Relaxed structures from a DFT study of these cases:
- bis(acetylacetonato)dioxomolybdenum adsorbed on AlN(0001), with NH2 on three in four of the top Al atoms and NH3 on the rest
- the reaction N-H* + MoO2(acac)2 → N-MoO(OH)(acac)2* (MoO2(acac)2 = bis(acetylacetonato)dioxomolybdenum) on AlN(0001), with NH2 on three in four of the top Al atoms and NH3 on the rest
- the reaction N-H* + MoO2(acac)2 → N-MoO2(acac)* + Hacac (MoO2(acac)2 = bis(acetylacetonato)dioxomolybdenum) on AlN(0001), with NH2 on three in four of the top Al atoms and NH3 on the rest

They can include metastable forms and reference structures, such as a clean host or a free molecule. Learned potentials proposed many of the starting structures, and made any amorphous part.

A slab (Al48C10H50MoN60O6), relaxed in r2SCAN+rVV10 with the first 57 atoms held:
175
Lattice="10.7517 0 0 -5.3759 9.3113 0 0 0 35" pbc="T T F"
H 1.787 0.009 6
H -0.886 1.552 6
H 1.786 3.095 6
H 7.163 3.113 6
H 4.49 4.656 6
H 1.787 6.216 6
H 7.163 6.199 6
H -0.885 7.759 6
H 1.787 9.303 6
N 7.169 0.002 7.022
N 4.48 1.552 7.023
N 9.854 1.552 7.022
N 1.793 3.106 7.022
N 7.169 3.103 7.022
N -0.896 4.656 7.023
N 4.478 4.656 7.022
N -3.583 6.209 7.023
N 1.793 6.206 7.022
N -0.897 7.76 7.023
N 4.48 7.759 7.023
N -3.583 9.31 7.023
Al 3.621 0.063 7.587
Al 0.896 1.552 7.617
Al 6.199 1.552 7.587
Al 3.62 3.04 7.587
Al -1.755 3.167 7.587
Al 0.823 4.656 7.587
Al 6.272 4.656 7.617
Al -1.755 6.144 7.587
Al 3.62 6.271 7.587
Al 0.896 7.76 7.617
Al 6.199 7.759 7.587
Al 3.621 9.248 7.587
N 3.584 0 9.482
N 8.96 0 9.482
N 0.896 1.552 9.482
N 6.272 1.552 9.482
N -1.792 3.104 9.482
N 3.584 3.104 9.482
N 0.896 4.656 9.482
N 6.272 4.656 9.482
N -1.792 6.208 9.482
N 3.584 6.208 9.482
N -4.48 7.759 9.482
N 0.896 7.759 9.482
Al 1.792 0 10.07
Al 7.168 0 10.07
Al -0.896 1.552 10.07
Al 4.48 1.552 10.07
Al 1.792 3.104 10.07
Al 7.168 3.104 10.07
Al -0.896 4.656 10.07
Al 4.48 4.656 10.07
Al -3.584 6.208 10.07
Al 1.792 6.208 10.07
Al -0.896 7.759 10.07
Al 4.48 7.759 10.07
N 1.791 0.006 11.948
N -0.89 1.551 11.948
N 7.165 3.108 11.947
N 7.164 6.205 11.947
N -0.89 7.759 11.948
N 1.788 9.306 11.949
N 4.479 1.553 11.958
N 1.79 3.102 11.953
N -0.894 4.656 11.957
N 4.482 4.654 11.953
N 1.792 6.211 11.953
N 4.479 7.758 11.957
Al 8.956 0.004 12.559
Al 0.898 1.554 12.584
Al 6.277 1.552 12.56
Al 3.579 3.107 12.571
Al 8.957 3.098 12.555
Al 0.904 4.658 12.569
Al 6.271 4.656 12.579
Al -1.796 6.213 12.556
Al 3.583 6.202 12.57
Al -4.475 7.762 12.557
Al 0.896 7.758 12.586
Al -1.793 9.305 12.561
N 8.955 0.005 14.437
N 6.278 1.552 14.439
N 8.957 3.097 14.432
N -1.8 6.213 14.434
N -4.474 7.768 14.435
N -1.79 9.302 14.442
N 0.899 1.554 14.465
N 3.575 3.099 14.457
N 0.9 4.664 14.455
N 6.272 4.656 14.457
N 3.59 6.202 14.457
N 0.895 7.756 14.467
Al 4.485 1.546 14.98
Al -0.903 4.655 14.962
Al 4.483 7.766 14.977
Al 1.798 0.007 15.07
Al 7.166 0.002 15.078
Al 9.855 1.55 15.071
Al 1.781 3.109 15.097
Al 7.172 3.105 15.073
Al 4.485 4.643 15.088
Al 1.801 6.214 15.099
Al 7.158 6.21 15.059
Al -0.893 7.751 15.076
N 7.115 0.008 16.946
N 1.862 0.062 16.938
N 4.518 1.475 16.921
N 9.874 1.496 16.936
N 1.641 3.128 16.942
N 7.212 3.148 16.941
N 4.553 4.513 16.923
N -0.972 4.66 16.895
N 1.885 6.318 16.941
N 7.074 6.254 16.922
N -0.895 7.658 16.943
N 4.53 7.826 16.919
H 5.363 0.946 17.207
H 3.659 1.001 17.243
H -0.08 2.06 17.236
H 6.319 3.56 17.225
H -1.849 4.184 17.177
H -0.96 5.643 17.216
H 5.376 7.322 17.232
H 1.82 8.34 17.232
H 4.56 8.822 17.203
H 1.056 0.557 17.308
H 4.569 2.428 17.292
H -0.167 4.145 17.263
H 7.04 5.32 17.314
H -2.836 6.652 17.326
H 3.684 7.388 17.294
H -0.058 8.063 17.348
H 7.932 0.442 17.363
H 9.086 1.974 17.361
H 7.185 2.223 17.359
H 1.846 3.979 17.448
H 2.549 5.75 17.449
H -1.647 8.199 17.36
H -3.591 8.449 17.353
H 2.015 2.36 17.485
H 3.735 4.251 17.452
H 5.033 5.216 17.47
H 1.048 6.362 17.508
H 7.789 4.569 19.334
O 2.856 4.673 19.391
H -2.041 6.11 19.389
H 0.963 0.431 19.684
C -2.219 5.153 19.878
H 9.966 0.38 19.993
H 8.874 2.481 19.951
C -0.933 4.408 20.033
C -0.95 3.002 20.144
O 0.132 5.085 20.061
H 1.38 8.883 20.075
C 0.166 0.764 20.354
C 0.178 2.255 20.414
O 1.323 2.759 20.753
Mo 2.099 4.591 20.914
H -2.618 5.354 20.878
O 2.093 6.593 21.112
C 1.466 8.844 21.166
H 0.387 0.356 21.344
H 2.482 9.155 21.417
H 6.128 0.222 21.613
C 1.254 7.436 21.616
O 3.327 4.165 21.997
C 0.251 7.104 22.508
O 0.722 4.799 22.618
H -0.377 7.898 22.885
C 0.063 5.799 23.01
H -1.754 4.912 23.655
C -0.968 5.547 24.07
H -1.411 6.465 24.45
H -0.51 4.989 24.888

A slab (Al48C10H50MoN60O6), relaxed in r2SCAN+rVV10 with the first 57 atoms held:
175
Lattice="10.7517 0 0 -5.3759 9.3113 0 0 0 35" pbc="T T F"
H 1.787 0.009 6
H -0.886 1.552 6
H 1.786 3.095 6
H 7.163 3.113 6
H 4.49 4.656 6
H 1.787 6.216 6
H 7.163 6.199 6
H -0.885 7.759 6
H 1.787 9.303 6
N 7.169 0.002 7.022
N 4.48 1.552 7.023
N 9.854 1.552 7.022
N 1.793 3.106 7.022
N 7.169 3.103 7.022
N -0.896 4.656 7.023
N 4.478 4.656 7.022
N -3.583 6.209 7.023
N 1.793 6.206 7.022
N -0.897 7.76 7.023
N 4.48 7.759 7.023
N -3.583 9.31 7.023
Al 3.621 0.063 7.587
Al 0.896 1.552 7.617
Al 6.199 1.552 7.587
Al 3.62 3.04 7.587
Al -1.755 3.167 7.587
Al 0.823 4.656 7.587
Al 6.272 4.656 7.617
Al -1.755 6.144 7.587
Al 3.62 6.271 7.587
Al 0.896 7.76 7.617
Al 6.199 7.759 7.587
Al 3.621 9.248 7.587
N 3.584 0 9.482
N 8.96 0 9.482
N 0.896 1.552 9.482
N 6.272 1.552 9.482
N -1.792 3.104 9.482
N 3.584 3.104 9.482
N 0.896 4.656 9.482
N 6.272 4.656 9.482
N -1.792 6.208 9.482
N 3.584 6.208 9.482
N -4.48 7.759 9.482
N 0.896 7.759 9.482
Al 1.792 0 10.07
Al 7.168 0 10.07
Al -0.896 1.552 10.07
Al 4.48 1.552 10.07
Al 1.792 3.104 10.07
Al 7.168 3.104 10.07
Al -0.896 4.656 10.07
Al 4.48 4.656 10.07
Al -3.584 6.208 10.07
Al 1.792 6.208 10.07
Al -0.896 7.759 10.07
Al 4.48 7.759 10.07
N 1.791 0.007 11.946
N 1.787 3.102 11.949
N 7.163 6.204 11.945
N -0.889 7.759 11.946
N -0.892 1.547 11.953
N 4.481 1.554 11.959
N 7.169 3.106 11.951
N -0.894 4.654 11.958
N 4.483 4.652 11.95
N 1.794 6.214 11.95
N 4.477 7.759 11.958
N 1.787 9.31 11.954
Al -1.796 6.213 12.549
Al 8.953 0.002 12.57
Al 0.896 1.554 12.583
Al 6.277 1.556 12.571
Al 3.575 3.107 12.566
Al 8.96 3.096 12.565
Al 0.906 4.661 12.564
Al 6.271 4.653 12.578
Al 3.584 6.199 12.567
Al -4.475 7.763 12.551
Al 0.898 7.759 12.585
Al -1.792 9.305 12.554
N -1.781 3.094 14.45
N 3.562 3.099 14.449
N 0.906 4.675 14.445
N -1.801 6.214 14.422
N -4.473 7.768 14.426
N -1.791 9.3 14.431
N 0.897 1.554 14.462
N 6.273 1.565 14.459
N 6.275 4.653 14.453
N 3.596 6.191 14.45
N 0.896 7.759 14.466
N 3.57 9.305 14.458
Al 4.47 1.548 14.974
Al -0.894 4.666 14.955
Al 7.16 6.213 15.05
Al 4.487 7.752 14.974
Al 1.8 0.003 15.062
Al 7.151 0.004 15.096
Al 9.861 1.536 15.085
Al 1.769 3.114 15.091
Al 7.181 3.116 15.088
Al 4.488 4.629 15.081
Al 1.811 6.222 15.092
Al -0.898 7.75 15.066
N 6.999 0.046 16.947
N 1.853 0.075 16.931
N 9.889 1.371 16.932
N 4.409 1.487 16.908
N 1.57 3.142 16.933
N 7.318 3.221 16.938
N 4.587 4.439 16.91
N -0.911 4.737 16.881
N 7.07 6.239 16.912
N 1.928 6.37 16.931
N -0.886 7.655 16.934
N 4.569 7.721 16.91
H 0.985 0.533 17.213
H 5.199 0.914 17.228
H 3.513 1.046 17.192
H -0.112 4.191 17.229
H -1.799 4.323 17.192
H 7.111 5.269 17.223
H -0.861 5.734 17.171
H 5.406 7.168 17.186
H 4.668 8.69 17.235
H 4.495 2.45 17.258
H -2.862 6.662 17.331
H 3.701 7.309 17.268
H -0.049 8.139 17.257
H 9.042 1.076 17.397
H 7.971 2.605 17.402
H 5.166 5.08 17.438
H -1.643 8.177 17.364
H -3.577 8.472 17.367
H 7.188 0.899 17.451
H -0.396 2.09 17.47
H 1.843 2.32 17.458
H 6.451 3.285 17.458
H 1.876 3.948 17.46
H 3.758 4.291 17.465
H 2.517 5.741 17.458
H 1.089 6.506 17.481
H 1.972 8.551 17.453
H -1.967 6.166 19.326
O 2.921 4.714 19.4
H 7.801 4.667 19.378
H 0.921 0.469 19.616
C -2.159 5.238 19.864
H 9.945 0.426 20.03
H 8.881 2.548 19.981
C -0.891 4.462 20.008
O 0.187 5.117 20.016
C -0.93 3.057 20.138
H 1.315 8.88 20.07
C 0.167 0.804 20.334
C 0.195 2.295 20.393
O 1.35 2.786 20.709
Mo 2.128 4.618 20.903
H -2.502 5.501 20.871
O 2.106 6.615 21.14
C 1.421 8.85 21.159
H 0.442 0.392 21.308
H 2.438 9.172 21.394
H 6.081 0.219 21.613
C 1.23 7.439 21.612
O 3.328 4.177 22.011
C 0.203 7.087 22.468
O 0.709 4.79 22.585
H -0.454 7.868 22.82
C 0.022 5.777 22.96
H -1.65 4.677 23.673
C -1.024 5.509 24
H -1.642 6.379 24.208
H -0.531 5.19 24.92

A slab (Al48C10H50MoN60O6), relaxed in r2SCAN+rVV10 with the first 57 atoms held:
175
Lattice="10.7517 0 0 -5.3759 9.3113 0 0 0 35" pbc="T T F"
H 1.787 0.009 6
H -0.886 1.552 6
H 1.786 3.095 6
H 7.163 3.113 6
H 4.49 4.656 6
H 1.787 6.216 6
H 7.163 6.199 6
H -0.885 7.759 6
H 1.787 9.303 6
N 7.169 0.002 7.022
N 4.48 1.552 7.023
N 9.854 1.552 7.022
N 1.793 3.106 7.022
N 7.169 3.103 7.022
N -0.896 4.656 7.023
N 4.478 4.656 7.022
N -3.583 6.209 7.023
N 1.793 6.206 7.022
N -0.897 7.76 7.023
N 4.48 7.759 7.023
N -3.583 9.31 7.023
Al 3.621 0.063 7.587
Al 0.896 1.552 7.617
Al 6.199 1.552 7.587
Al 3.62 3.04 7.587
Al -1.755 3.167 7.587
Al 0.823 4.656 7.587
Al 6.272 4.656 7.617
Al -1.755 6.144 7.587
Al 3.62 6.271 7.587
Al 0.896 7.76 7.617
Al 6.199 7.759 7.587
Al 3.621 9.248 7.587
N 3.584 0 9.482
N 8.96 0 9.482
N 0.896 1.552 9.482
N 6.272 1.552 9.482
N -1.792 3.104 9.482
N 3.584 3.104 9.482
N 0.896 4.656 9.482
N 6.272 4.656 9.482
N -1.792 6.208 9.482
N 3.584 6.208 9.482
N -4.48 7.759 9.482
N 0.896 7.759 9.482
Al 1.792 0 10.07
Al 7.168 0 10.07
Al -0.896 1.552 10.07
Al 4.48 1.552 10.07
Al 1.792 3.104 10.07
Al 7.168 3.104 10.07
Al -0.896 4.656 10.07
Al 4.48 4.656 10.07
Al -3.584 6.208 10.07
Al 1.792 6.208 10.07
Al -0.896 7.759 10.07
Al 4.48 7.759 10.07
N 1.791 0.006 11.946
N 7.163 6.202 11.946
N -0.889 7.756 11.946
N -0.893 1.549 11.95
N 4.481 1.555 11.959
N 1.787 3.104 11.951
N 7.168 3.109 11.952
N -0.895 4.655 11.958
N 4.483 4.651 11.951
N 1.794 6.213 11.951
N 4.478 7.758 11.957
N 1.787 9.31 11.951
Al 8.952 0.002 12.565
Al 0.895 1.554 12.578
Al 6.278 1.556 12.57
Al 3.576 3.107 12.568
Al 8.959 3.096 12.565
Al 0.903 4.662 12.565
Al 6.27 4.655 12.585
Al -1.798 6.212 12.554
Al 3.585 6.198 12.566
Al -4.474 7.761 12.552
Al 0.898 7.76 12.584
Al -1.791 9.304 12.552
N -1.783 3.094 14.447
N -1.805 6.212 14.431
N -4.471 7.766 14.427
N -1.787 9.298 14.427
N 3.572 9.306 14.447
N 0.895 1.554 14.455
N 6.276 1.565 14.455
N 3.564 3.1 14.455
N 0.901 4.674 14.45
N 6.268 4.657 14.465
N 3.596 6.192 14.451
N 0.899 7.76 14.464
Al 1.802 0.005 15.049
Al 4.476 1.546 14.973
Al -0.901 4.662 14.965
Al 4.487 7.757 14.966
Al 7.157 0.009 15.099
Al 9.857 1.536 15.08
Al 1.766 3.11 15.081
Al 7.179 3.115 15.093
Al 4.483 4.633 15.092
Al 1.809 6.224 15.082
Al 7.158 6.214 15.068
Al -0.895 7.749 15.065
N 7.036 0.032 16.936
N 1.859 0.098 16.91
N 9.879 1.361 16.924
N 4.408 1.457 16.897
N 1.572 3.152 16.929
N 7.31 3.237 16.933
N 4.531 4.468 16.932
N -0.941 4.73 16.897
N 7.053 6.24 16.937
N 1.951 6.346 16.928
N -0.855 7.638 16.931
N 4.574 7.751 16.901
H 0.991 0.553 17.197
H 5.178 0.871 17.235
H 3.502 1.02 17.168
H -1.84 4.32 17.197
H 7.091 5.269 17.249
H -0.884 5.732 17.173
H 5.411 7.198 17.18
H -0.022 8.143 17.236
H 4.666 8.732 17.2
H 4.511 2.385 17.31
H -0.155 4.179 17.257
H 3.704 7.35 17.262
H 9.01 1.094 17.367
H 7.912 2.586 17.413
H 1.833 4.012 17.391
H 2.604 5.723 17.382
H -2.891 6.667 17.379
H -1.615 8.125 17.395
H -3.545 8.507 17.371
H 7.076 0.85 17.525
H -0.407 2.083 17.458
H 1.923 2.373 17.473
H 6.447 3.306 17.458
H 3.723 4.16 17.452
H 5.09 5.077 17.513
H 1.127 6.456 17.504
H 1.95 8.526 17.458
O 6.08 1.698 19.404
H 0.941 1.856 19.409
H 0.348 0.175 19.5
H -0.296 6.22 19.531
C 1.01 0.913 19.948
H -1.996 5.84 19.897
C 2.43 0.45 20.013
O 3.328 1.337 20.041
H -3.478 7.678 19.956
C -2.666 8.379 20.095
C -1.124 6.407 20.217
C -1.394 7.874 20.258
O -0.341 8.599 20.478
H 3.542 5.29 20.752
Mo 5.372 1.214 20.871
H 0.675 1.093 20.976
H -0.812 6.07 21.209
O 4.872 3.099 21.375
C 3.746 5.099 21.808
O 6.673 0.958 21.923
C 3.882 3.625 22.011
H 4.694 5.587 22.041
H 2.953 5.528 22.415
O 4.005 0.812 22.566
C 3.007 2.928 22.825
C 3.138 1.551 23.101
H 2.223 3.482 23.32
H 1.689 0.079 23.587
C 2.216 0.896 24.086
H 1.494 1.589 24.512
H 2.809 0.446 24.884

A slab (Al48C10H50MoN60O6), relaxed in r2SCAN+rVV10 with the first 57 atoms held:
175
Lattice="10.7517 0 0 -5.3759 9.3113 0 0 0 35" pbc="T T F"
H 1.787 0.009 6
H -0.886 1.552 6
H 1.786 3.095 6
H 7.163 3.113 6
H 4.49 4.656 6
H 1.787 6.216 6
H 7.163 6.199 6
H -0.885 7.759 6
H 1.787 9.303 6
N 7.169 0.002 7.022
N 4.48 1.552 7.023
N 9.854 1.552 7.022
N 1.793 3.106 7.022
N 7.169 3.103 7.022
N -0.896 4.656 7.023
N 4.478 4.656 7.022
N -3.583 6.209 7.023
N 1.793 6.206 7.022
N -0.897 7.76 7.023
N 4.48 7.759 7.023
N -3.583 9.31 7.023
Al 3.621 0.063 7.587
Al 0.896 1.552 7.617
Al 6.199 1.552 7.587
Al 3.62 3.04 7.587
Al -1.755 3.167 7.587
Al 0.823 4.656 7.587
Al 6.272 4.656 7.617
Al -1.755 6.144 7.587
Al 3.62 6.271 7.587
Al 0.896 7.76 7.617
Al 6.199 7.759 7.587
Al 3.621 9.248 7.587
N 3.584 0 9.482
N 8.96 0 9.482
N 0.896 1.552 9.482
N 6.272 1.552 9.482
N -1.792 3.104 9.482
N 3.584 3.104 9.482
N 0.896 4.656 9.482
N 6.272 4.656 9.482
N -1.792 6.208 9.482
N 3.584 6.208 9.482
N -4.48 7.759 9.482
N 0.896 7.759 9.482
Al 1.792 0 10.07
Al 7.168 0 10.07
Al -0.896 1.552 10.07
Al 4.48 1.552 10.07
Al 1.792 3.104 10.07
Al 7.168 3.104 10.07
Al -0.896 4.656 10.07
Al 4.48 4.656 10.07
Al -3.584 6.208 10.07
Al 1.792 6.208 10.07
Al -0.896 7.759 10.07
Al 4.48 7.759 10.07
N -0.889 1.549 11.946
N 7.167 3.11 11.946
N 1.787 9.306 11.946
N 1.794 0.006 11.951
N 4.478 1.551 11.957
N 1.787 3.103 11.951
N -0.895 4.658 11.959
N 4.483 4.652 11.95
N 1.792 6.213 11.952
N 7.163 6.207 11.951
N -0.892 7.755 11.952
N 4.481 7.758 11.958
Al 8.954 0.005 12.554
Al 0.898 1.553 12.584
Al 6.278 1.554 12.552
Al 3.577 3.106 12.565
Al 8.961 3.097 12.553
Al 0.903 4.66 12.57
Al 6.271 4.658 12.578
Al -1.799 6.211 12.568
Al 3.584 6.2 12.565
Al -4.473 7.765 12.565
Al 0.895 7.758 12.584
Al -1.791 9.302 12.566
N 8.947 0.005 14.43
N 6.281 1.559 14.427
N 3.572 3.098 14.447
N 8.965 3.091 14.428
N 3.593 6.198 14.447
N -4.475 7.778 14.45
N 0.899 1.552 14.463
N 0.9 4.669 14.455
N 6.272 4.658 14.456
N -1.812 6.204 14.455
N 0.894 7.761 14.464
N -1.779 9.296 14.451
Al 4.488 1.55 14.966
Al -0.899 4.65 14.974
Al 4.476 7.766 14.964
Al 1.809 0.017 15.082
Al 7.159 0.006 15.067
Al 9.857 1.542 15.065
Al 1.781 3.112 15.098
Al 7.179 3.109 15.051
Al 4.482 4.639 15.081
Al 1.803 6.219 15.093
Al 7.143 6.214 15.081
Al -0.891 7.736 15.09
N 7.052 0.033 16.936
N 1.953 0.139 16.927
N 9.898 1.43 16.931
N 4.576 1.542 16.9
N 1.659 3.136 16.936
N 7.237 3.206 16.913
N 4.505 4.465 16.926
N -0.964 4.561 16.898
N 1.936 6.337 16.933
N 6.948 6.258 16.93
N -0.844 7.567 16.93
N 4.435 7.834 16.896
H 5.413 0.987 17.177
H -0.02 1.933 17.237
H 4.672 2.523 17.2
H 6.37 3.659 17.201
H -0.194 3.975 17.233
H -1.87 4.125 17.17
H 3.535 7.423 17.194
H 1.717 8.374 17.248
H 4.492 8.836 17.171
H 3.705 1.143 17.263
H -0.859 5.49 17.31
H 5.22 7.282 17.256
H 7.858 0.463 17.378
H 9.139 1.917 17.396
H 7.214 2.305 17.377
H 3.637 4.196 17.371
H 2.548 5.692 17.409
H -3.546 7.122 17.388
H -1.658 7.264 17.442
H -2.764 8.83 17.377
H 1.131 0.244 17.507
H 1.952 2.321 17.458
H 1.706 3.956 17.52
H 4.973 5.184 17.461
H 7.303 5.483 17.475
H 1.077 6.401 17.466
H -0.288 8.177 17.512
O 0.706 4.801 19.408
H 6.353 4.987 19.44
H 5.745 3.311 19.513
H 5.085 9.304 19.537
H 3.367 8.949 19.844
H 7.276 1.487 19.958
C 7.826 3.565 20.043
C 6.409 4.039 19.974
C 8.095 2.178 20.101
O -2.021 4.444 20.093
C 9.614 0.188 20.196
C 9.364 1.658 20.246
O -0.323 2.367 20.457
Mo 0.039 4.282 20.882
H 6.064 4.215 21
H -1.746 8.389 20.97
H 4.51 9.149 21.196
O -0.436 6.151 21.461
O 1.37 3.994 21.888
C -1.517 8.147 22.011
C -1.401 6.663 22.145
H -0.555 8.609 22.239
O -1.295 3.831 22.589
H -2.288 8.561 22.656
C -2.267 5.944 22.949
C -2.147 4.556 23.165
H -3.033 6.486 23.482
H 7.121 3.106 23.597
C 7.688 3.869 24.134
H 7.001 4.555 24.624
H 8.287 3.348 24.883

A slab (Al48C10H50MoN60O6), relaxed in r2SCAN+rVV10 with the first 57 atoms held:
175
Lattice="10.7517 0 0 -5.3759 9.3113 0 0 0 35" pbc="T T F"
H 1.787 0.009 6
H -0.886 1.552 6
H 1.786 3.095 6
H 7.163 3.113 6
H 4.49 4.656 6
H 1.787 6.216 6
H 7.163 6.199 6
H -0.885 7.759 6
H 1.787 9.303 6
N 7.169 0.002 7.022
N 4.48 1.552 7.023
N 9.854 1.552 7.022
N 1.793 3.106 7.022
N 7.169 3.103 7.022
N -0.896 4.656 7.023
N 4.478 4.656 7.022
N -3.583 6.209 7.023
N 1.793 6.206 7.022
N -0.897 7.76 7.023
N 4.48 7.759 7.023
N -3.583 9.31 7.023
Al 3.621 0.063 7.587
Al 0.896 1.552 7.617
Al 6.199 1.552 7.587
Al 3.62 3.04 7.587
Al -1.755 3.167 7.587
Al 0.823 4.656 7.587
Al 6.272 4.656 7.617
Al -1.755 6.144 7.587
Al 3.62 6.271 7.587
Al 0.896 7.76 7.617
Al 6.199 7.759 7.587
Al 3.621 9.248 7.587
N 3.584 0 9.482
N 8.96 0 9.482
N 0.896 1.552 9.482
N 6.272 1.552 9.482
N -1.792 3.104 9.482
N 3.584 3.104 9.482
N 0.896 4.656 9.482
N 6.272 4.656 9.482
N -1.792 6.208 9.482
N 3.584 6.208 9.482
N -4.48 7.759 9.482
N 0.896 7.759 9.482
Al 1.792 0 10.07
Al 7.168 0 10.07
Al -0.896 1.552 10.07
Al 4.48 1.552 10.07
Al 1.792 3.104 10.07
Al 7.168 3.104 10.07
Al -0.896 4.656 10.07
Al 4.48 4.656 10.07
Al -3.584 6.208 10.07
Al 1.792 6.208 10.07
Al -0.896 7.759 10.07
Al 4.48 7.759 10.07
N 1.789 0.006 11.946
N 1.786 3.102 11.95
N 4.485 4.652 11.949
N 1.794 6.213 11.949
N 7.162 6.203 11.946
N -0.89 7.757 11.945
N 7.165 0.001 11.952
N -0.893 1.549 11.954
N 4.481 1.555 11.958
N 7.17 3.109 11.954
N -0.895 4.653 11.957
N 4.478 7.76 11.959
Al -1.794 9.306 12.55
Al 8.954 0.003 12.571
Al 0.895 1.553 12.584
Al 6.279 1.557 12.569
Al 3.575 3.109 12.564
Al 8.961 3.097 12.571
Al 0.903 4.661 12.563
Al 6.271 4.655 12.585
Al -1.798 6.21 12.55
Al 3.586 6.198 12.564
Al -4.474 7.762 12.556
Al 0.899 7.761 12.577
N 3.563 3.104 14.445
N 0.904 4.675 14.444
N -1.803 6.209 14.425
N 3.599 6.191 14.444
N -4.47 7.765 14.433
N -1.793 9.302 14.424
N 0.895 1.551 14.464
N 6.275 1.565 14.456
N -1.78 3.096 14.46
N 6.271 4.656 14.465
N 0.898 7.763 14.452
N 3.572 9.306 14.46
Al 4.469 1.55 14.963
Al -0.892 4.667 14.972
Al -0.895 7.75 15.043
Al 4.488 7.751 14.973
Al 1.8 0.003 15.066
Al 7.152 0.003 15.094
Al 9.861 1.536 15.096
Al 1.769 3.114 15.084
Al 7.179 3.116 15.091
Al 4.482 4.632 15.09
Al 1.811 6.227 15.076
Al 7.163 6.212 15.067
N 1.871 0.057 16.937
N 6.995 0.07 16.944
N 9.891 1.375 16.947
N 4.408 1.507 16.894
N 1.573 3.138 16.92
N 7.309 3.223 16.939
N 4.565 4.458 16.929
N -0.899 4.753 16.908
N 7.09 6.235 16.937
N 1.933 6.398 16.902
N -0.87 7.672 16.905
N 4.568 7.73 16.909
H 3.522 1.05 17.184
H 5.21 0.95 17.209
H 4.479 2.474 17.237
H -1.786 4.352 17.235
H 7.119 5.262 17.242
H -0.839 5.752 17.188
H 5.4 7.181 17.198
H -0.045 8.195 17.201
H 4.664 8.704 17.221
H 1.025 0.528 17.255
H -0.101 4.204 17.252
H 3.69 7.32 17.253
H -1.643 8.185 17.314
H 7.179 0.946 17.41
H 9.048 1.102 17.43
H 7.979 2.634 17.411
H 5.162 5.093 17.442
H -2.833 6.642 17.359
H 1.106 6.605 17.447
H -3.576 8.445 17.353
H -0.353 2.076 17.473
H 1.845 2.323 17.454
H 6.454 3.296 17.476
H 1.864 3.944 17.456
H 3.732 4.331 17.487
H 2.481 5.756 17.455
H 1.977 8.604 17.488
H 0.022 9.307 19.257
O 2.5 4.75 19.387
H -1.724 8.964 19.471
H 8.808 3.215 19.782
C -0.722 8.795 19.865
H 4.379 8.91 19.913
H -2.428 6.687 19.991
O 0.847 7.039 19.96
C -0.378 7.345 19.977
H 7.569 4.448 20.115
C -1.402 6.385 20.148
C -2.23 4.037 20.444
C -1.145 5.063 20.434
O 0.027 4.589 20.73
Mo 1.88 5.317 20.868
H -0.677 9.222 20.874
O 3.31 6.731 20.998
C 4.498 8.743 20.989
H 5.424 8.181 21.117
H 8.419 3.621 21.449
H 9.949 0.391 21.496
C 3.344 7.929 21.477
O 2.421 4.204 22.02
C 2.416 8.449 22.361
O 1.073 6.522 22.528
H 7.935 0.149 22.71
C 1.339 7.701 22.882
H -0.59 8.201 23.616
C 0.451 8.303 23.929
H 6.054 0.038 24.122
H 0.559 7.734 24.854
